Relaxed structures: P-4m2 InGaP2(001) [zincblende (100)] on Pnma Sr2Si(001)

8 cells of InGaP2(001) on 3 of Sr2Si(001), with [100] along [100]; the film is strained by +1.5% and −3.6% in the plane and +1.1% along its normal. The learned potential PET-MAD placed the film on the substrate, for up to three pairs of terminations. DFT then relaxed up to 6 Å on each side of the interface, with the rest of the substrate held and the rest of the film rigid, and the same atoms of each slab alone.

The strained slab of P-4m2 InGaP2(001) [zincblende (100)] alone (32 Ga, 32 In and 64 P atoms), relaxed in r2SCAN+rVV10:
128
Lattice="0 8.0908 0 -15.3613 0 0 0 0 34.56" pbc="T T F"
Ga -14.079 3.054 6.846
Ga -6.399 3.054 6.846
Ga -10.239 7.1 6.846
Ga -2.558 7.099 6.846
P -11.901 3.054 6.984
P -8.577 3.054 6.984
P -4.221 3.054 6.984
P -0.895 3.054 6.984
P -12.416 7.1 6.984
P -8.061 7.1 6.984
P -4.736 7.099 6.984
P -0.381 7.099 6.985
In -12.16 1.031 8.6
In -8.32 1.031 8.599
In -4.48 1.031 8.6
In -0.639 1.031 8.6
In -12.16 5.077 8.599
In -8.32 5.077 8.599
In -4.48 5.077 8.6
In -0.639 5.077 8.6
P -14.08 1.032 10.223
P -10.24 1.029 10.223
P -6.401 1.032 10.223
P -2.56 1.029 10.223
P -14.08 5.074 10.223
P -10.24 5.077 10.223
P -6.401 5.075 10.223
P -2.56 5.077 10.223
Ga -14.081 3.053 11.5
Ga -10.24 3.053 11.5
Ga -6.4 3.053 11.5
Ga -2.56 3.053 11.5
Ga -14.081 7.098 11.5
Ga -10.24 7.098 11.5
Ga -6.4 7.098 11.5
Ga -2.56 7.098 11.5
P -12.161 3.053 12.858
P -8.321 3.053 12.858
P -4.48 3.053 12.858
P -0.64 3.053 12.858
P -12.161 7.098 12.858
P -8.321 7.098 12.858
P -4.48 7.098 12.858
P -0.64 7.098 12.858
In -12.16 1.03 14.375
In -8.319 1.03 14.375
In -4.479 1.03 14.375
In -0.639 1.03 14.375
In -12.16 5.076 14.375
In -8.319 5.076 14.375
In -4.479 5.076 14.375
In -0.639 5.076 14.375
P -14.08 1.03 15.99
P -10.24 1.03 15.99
P -6.399 1.03 15.99
P -2.559 1.03 15.99
P -14.08 5.076 15.99
P -10.24 5.076 15.99
P -6.399 5.076 15.99
P -2.559 5.076 15.99
Ga -14.081 3.053 17.273
Ga -10.24 3.053 17.273
Ga -6.4 3.053 17.273
Ga -2.56 3.053 17.273
Ga -14.081 7.098 17.273
Ga -10.24 7.098 17.273
Ga -6.4 7.098 17.273
Ga -2.56 7.098 17.273
P -12.161 3.053 18.631
P -8.321 3.053 18.631
P -4.48 3.053 18.631
P -0.64 3.053 18.631
P -12.161 7.098 18.631
P -8.321 7.098 18.631
P -4.48 7.098 18.631
P -0.64 7.098 18.631
In -12.16 1.03 20.148
In -8.319 1.03 20.148
In -4.479 1.03 20.148
In -0.639 1.03 20.148
In -12.16 5.076 20.148
In -8.319 5.076 20.148
In -4.479 5.076 20.148
In -0.639 5.076 20.148
P -14.08 1.03 21.762
P -10.24 1.03 21.762
P -6.399 1.03 21.762
P -2.559 1.03 21.762
P -14.08 5.076 21.762
P -10.24 5.076 21.762
P -6.399 5.076 21.762
P -2.559 5.076 21.762
Ga -14.081 3.053 23.045
Ga -10.24 3.053 23.045
Ga -6.4 3.053 23.045
Ga -2.56 3.053 23.045
Ga -14.081 7.098 23.045
Ga -10.24 7.098 23.045
Ga -6.4 7.098 23.045
Ga -2.56 7.098 23.045
P -12.165 3.051 24.394
P -8.317 3.052 24.394
P -4.484 3.051 24.394
P -0.636 3.052 24.394
P -12.157 7.097 24.394
P -8.324 7.096 24.394
P -4.477 7.097 24.394
P -0.643 7.096 24.394
In -12.161 1.029 25.922
In -8.32 1.029 25.92
In -4.481 1.029 25.922
In -0.64 1.029 25.92
In -12.161 5.074 25.92
In -8.321 5.074 25.922
In -4.48 5.074 25.92
In -0.64 5.074 25.922
P -10.239 0.862 27.621
P -2.558 0.862 27.621
P -14.082 1.196 27.622
P -6.401 1.196 27.622
P -14.079 4.907 27.621
P -6.398 4.907 27.621
P -10.242 5.242 27.622
P -2.561 5.242 27.622
Ga -10.241 3.051 27.687
Ga -2.56 3.051 27.687
Ga -14.081 7.097 27.687
Ga -6.401 7.097 27.687

The interface (32 Ga, 32 In, 64 P, 30 Si and 60 Sr atoms), relaxed in r2SCAN+rVV10:
218
Lattice="0 8.0908 0 -15.3613 0 0 0 0 60.48" pbc="T T F"
Sr -11.52 3.73 7.569
Sr -6.4 3.73 7.569
Sr -1.279 3.73 7.569
Sr -14.088 7.057 8.201
Sr -8.968 7.057 8.201
Sr -3.848 7.057 8.201
Si -14.083 2.076 8.35
Si -8.962 2.076 8.35
Si -3.842 2.076 8.35
Sr -11.523 1.156 9.937
Sr -6.403 1.156 9.937
Sr -1.282 1.156 9.937
Si -11.527 6.065 9.99
Si -6.407 6.065 9.99
Si -1.286 6.065 9.99
Sr -14.083 4.011 10.782
Sr -8.963 4.011 10.782
Sr -3.842 4.011 10.782
Sr -14.078 8.001 12.234
Sr -8.957 8.001 12.234
Sr -3.837 8.001 12.234
Si -11.521 2.051 12.942
Si -6.401 2.051 12.942
Si -1.28 2.051 12.942
Sr -11.521 5.275 13.179
Sr -6.401 5.275 13.179
Sr -1.28 5.275 13.179
Sr -14.081 2.816 14.667
Sr -8.961 2.816 14.667
Sr -3.84 2.816 14.667
Si -14.081 6.04 14.904
Si -8.961 6.04 14.904
Si -3.84 6.04 14.904
Sr -11.521 0.155 15.599
Sr -6.401 0.155 15.599
Sr -1.28 0.155 15.599
Sr -11.521 4.2 17.027
Sr -6.401 4.2 17.027
Sr -1.28 4.2 17.027
Si -14.081 1.994 17.722
Si -8.961 1.994 17.722
Si -3.84 1.994 17.722
Sr -14.081 6.861 17.959
Sr -8.961 6.861 17.959
Sr -3.84 6.861 17.959
Sr -11.521 1.23 19.447
Sr -6.401 1.23 19.447
Sr -1.28 1.23 19.447
Si -11.521 6.096 19.684
Si -6.401 6.096 19.684
Si -1.28 6.096 19.684
Sr -14.081 3.891 20.379
Sr -8.961 3.891 20.379
Sr -3.84 3.891 20.379
Sr -14.081 7.936 21.806
Sr -8.961 7.936 21.806
Sr -3.84 7.936 21.806
Si -11.521 2.051 22.502
Si -6.401 2.051 22.502
Si -1.28 2.051 22.502
Sr -11.521 5.275 22.739
Sr -6.401 5.275 22.739
Sr -1.28 5.275 22.739
Sr -14.081 2.816 24.227
Sr -8.961 2.816 24.227
Sr -3.84 2.816 24.227
Si -14.081 6.04 24.464
Si -8.961 6.04 24.464
Si -3.84 6.04 24.464
Sr -1.26 0.006 25.237
Sr -11.521 0.154 25.248
Sr -6.399 0.161 25.244
Sr -1.298 3.722 26.648
Sr -11.491 4.063 26.574
Sr -6.42 4.135 26.574
Si -8.978 1.995 27.238
Si -13.885 1.95 27.302
Si -4.04 2.014 27.253
Sr -3.795 6.967 27.542
Sr -14.081 6.888 27.558
Sr -8.953 6.866 27.585
Si -1.285 5.724 28.785
Si -11.487 5.92 29.045
Si -6.359 5.988 29.036
Sr -6.574 1.329 29.24
Sr -11.311 1.349 29.385
Sr -14.353 3.876 29.931
Sr -3.737 4.035 29.945
Sr -1.128 8.082 30.602
Sr -8.908 4.257 30.838
In -8.949 7.574 30.96
In -12.63 6.529 31.218
In -5.211 6.925 31.189
P -4.658 1.518 31.79
P -10.99 2.506 32.301
P -15.075 2.312 32.423
P -6.67 2.296 32.427
P -14.845 6.414 32.419
P -2.996 6.445 32.356
P -7.173 6.487 32.672
P -10.687 6.575 32.732
In -2.256 2.559 32.845
Ga -3.486 0.131 33.761
Ga -14.781 0.328 33.812
Ga -10.954 0.626 33.789
Ga -14.716 4.424 33.771
Ga -10.887 4.379 33.795
Ga -7.163 0.417 33.922
Ga -6.941 4.417 33.852
Ga -3.161 4.712 33.889
P -1.432 0.469 35.114
P -5.23 0.44 35.247
P -12.874 0.472 35.186
P -9.077 0.5 35.235
P -12.808 4.483 35.171
P -8.929 4.455 35.169
P -5.062 4.512 35.221
P -1.226 4.549 35.231
In -12.83 2.486 36.721
In -8.989 2.486 36.721
In -5.149 2.486 36.721
In -1.309 2.486 36.721
In -12.83 6.531 36.721
In -8.989 6.531 36.721
In -5.149 6.531 36.721
In -1.309 6.531 36.721
P -14.75 2.486 38.336
P -10.91 2.486 38.336
P -7.069 2.486 38.336
P -3.229 2.486 38.336
P -14.75 6.531 38.336
P -10.91 6.531 38.336
P -7.069 6.531 38.336
P -3.229 6.531 38.336
Ga -14.751 0.463 39.619
Ga -10.91 0.463 39.619
Ga -7.07 0.463 39.619
Ga -3.23 0.463 39.619
Ga -14.751 4.509 39.619
Ga -10.91 4.509 39.619
Ga -7.07 4.509 39.619
Ga -3.23 4.509 39.619
P -12.831 0.463 40.977
P -8.991 0.463 40.977
P -5.15 0.463 40.977
P -1.31 0.463 40.977
P -12.831 4.509 40.977
P -8.991 4.509 40.977
P -5.15 4.509 40.977
P -1.31 4.509 40.977
In -12.83 2.486 42.494
In -8.989 2.486 42.494
In -5.149 2.486 42.494
In -1.309 2.486 42.494
In -12.83 6.531 42.494
In -8.989 6.531 42.494
In -5.149 6.531 42.494
In -1.309 6.531 42.494
P -14.75 2.486 44.109
P -10.91 2.486 44.109
P -7.069 2.486 44.109
P -3.229 2.486 44.109
P -14.75 6.531 44.109
P -10.91 6.531 44.109
P -7.069 6.531 44.109
P -3.229 6.531 44.109
Ga -14.751 0.463 45.391
Ga -10.91 0.463 45.391
Ga -7.07 0.463 45.391
Ga -3.23 0.463 45.391
Ga -14.751 4.509 45.391
Ga -10.91 4.509 45.391
Ga -7.07 4.509 45.391
Ga -3.23 4.509 45.391
P -12.831 0.463 46.749
P -8.991 0.463 46.749
P -5.15 0.463 46.749
P -1.31 0.463 46.749
P -12.831 4.509 46.749
P -8.991 4.509 46.749
P -5.15 4.509 46.749
P -1.31 4.509 46.749
In -12.83 2.486 48.266
In -8.989 2.486 48.266
In -5.149 2.486 48.266
In -1.309 2.486 48.266
In -12.83 6.531 48.266
In -8.989 6.531 48.266
In -5.149 6.531 48.266
In -1.309 6.531 48.266
P -14.737 2.486 49.879
P -10.922 2.487 49.878
P -7.056 2.486 49.879
P -3.242 2.487 49.878
P -14.763 6.532 49.878
P -10.897 6.532 49.879
P -7.082 6.532 49.878
P -3.216 6.532 49.879
Ga -14.755 0.464 51.187
Ga -10.914 0.465 51.187
Ga -7.074 0.464 51.187
Ga -3.234 0.465 51.187
Ga -14.755 4.51 51.187
Ga -10.915 4.509 51.187
Ga -7.074 4.51 51.187
Ga -3.234 4.509 51.187
P -12.833 0.121 52.622
P -5.153 0.121 52.622
P -8.994 0.812 52.624
P -1.313 0.812 52.624
P -8.993 4.167 52.622
P -1.312 4.167 52.622
P -12.834 4.857 52.624
P -5.153 4.857 52.624
In -12.836 2.49 52.939
In -5.156 2.49 52.939
In -8.996 6.536 52.939
In -1.315 6.536 52.939

The strained slab of P-4m2 InGaP2(001) [zincblende (100)] alone (32 Ga, 32 In and 64 P atoms), relaxed in r2SCAN+rVV10:
128
Lattice="0 8.0908 0 -15.3613 0 0 0 0 36" pbc="T T F"
In -8.967 2.527 6.585
In -1.287 2.483 8.463
In -12.783 6.526 8.575
In -5.152 6.526 8.575
P -14.315 2.484 8.944
P -3.62 2.484 8.945
P -15.127 6.529 8.937
P -10.431 6.527 8.9
P -7.504 6.527 8.901
P -2.809 6.529 8.937
P -10.102 2.484 9.11
P -7.834 2.484 9.111
Ga -10.748 0.437 10.301
Ga -7.188 0.438 10.303
Ga -14.714 0.46 10.315
Ga -3.222 0.46 10.316
Ga -14.715 4.508 10.316
Ga -10.748 4.528 10.303
Ga -7.188 4.529 10.304
Ga -3.221 4.508 10.316
P -12.746 0.467 11.636
P -5.19 0.467 11.636
P -12.747 4.5 11.636
P -5.189 4.5 11.637
P -1.287 0.476 11.687
P -1.288 4.49 11.687
P -8.968 0.434 11.79
P -8.968 4.532 11.792
In -12.81 2.483 13.205
In -8.97 2.483 13.205
In -5.129 2.483 13.205
In -1.289 2.483 13.205
In -12.81 6.529 13.205
In -8.97 6.529 13.205
In -5.129 6.529 13.205
In -1.289 6.529 13.205
P -14.73 2.483 14.82
P -10.89 2.483 14.82
P -7.05 2.483 14.82
P -3.209 2.483 14.82
P -14.73 6.529 14.82
P -10.89 6.529 14.82
P -7.05 6.529 14.82
P -3.209 6.529 14.82
Ga -14.731 0.461 16.102
Ga -10.89 0.461 16.102
Ga -7.05 0.461 16.102
Ga -3.21 0.461 16.102
Ga -14.731 4.506 16.102
Ga -10.89 4.506 16.102
Ga -7.05 4.506 16.102
Ga -3.21 4.506 16.102
P -12.811 0.461 17.46
P -8.971 0.461 17.46
P -5.13 0.461 17.46
P -1.29 0.461 17.46
P -12.811 4.506 17.46
P -8.971 4.506 17.46
P -5.13 4.506 17.46
P -1.29 4.506 17.46
In -12.81 2.483 18.978
In -8.97 2.483 18.978
In -5.129 2.483 18.978
In -1.289 2.483 18.978
In -12.81 6.529 18.978
In -8.97 6.529 18.978
In -5.129 6.529 18.978
In -1.289 6.529 18.978
P -14.73 2.483 20.593
P -10.89 2.483 20.593
P -7.05 2.483 20.593
P -3.209 2.483 20.593
P -14.73 6.529 20.593
P -10.89 6.529 20.593
P -7.05 6.529 20.593
P -3.209 6.529 20.593
Ga -14.731 0.461 21.875
Ga -10.89 0.461 21.875
Ga -7.05 0.461 21.875
Ga -3.21 0.461 21.875
Ga -14.731 4.506 21.875
Ga -10.89 4.506 21.875
Ga -7.05 4.506 21.875
Ga -3.21 4.506 21.875
P -12.811 0.461 23.233
P -8.971 0.461 23.233
P -5.13 0.461 23.233
P -1.29 0.461 23.233
P -12.811 4.506 23.233
P -8.971 4.506 23.233
P -5.13 4.506 23.233
P -1.29 4.506 23.233
In -12.81 2.483 24.75
In -8.97 2.483 24.75
In -5.129 2.483 24.75
In -1.289 2.483 24.75
In -12.81 6.529 24.75
In -8.97 6.529 24.75
In -5.129 6.529 24.75
In -1.289 6.529 24.75
P -14.717 2.483 26.363
P -10.902 2.484 26.362
P -7.037 2.483 26.363
P -3.222 2.484 26.362
P -14.743 6.529 26.362
P -10.877 6.529 26.363
P -7.062 6.529 26.362
P -3.196 6.529 26.363
Ga -14.735 0.461 27.671
Ga -10.894 0.462 27.671
Ga -7.055 0.461 27.671
Ga -3.214 0.462 27.671
Ga -14.735 4.507 27.671
Ga -10.895 4.507 27.671
Ga -7.054 4.507 27.671
Ga -3.214 4.507 27.671
P -12.813 0.119 29.106
P -5.133 0.119 29.106
P -8.974 0.809 29.108
P -1.293 0.809 29.108
P -8.973 4.164 29.106
P -1.292 4.164 29.106
P -12.814 4.855 29.108
P -5.133 4.855 29.108
In -12.816 2.488 29.423
In -5.136 2.488 29.423
In -8.976 6.533 29.423
In -1.295 6.533 29.423
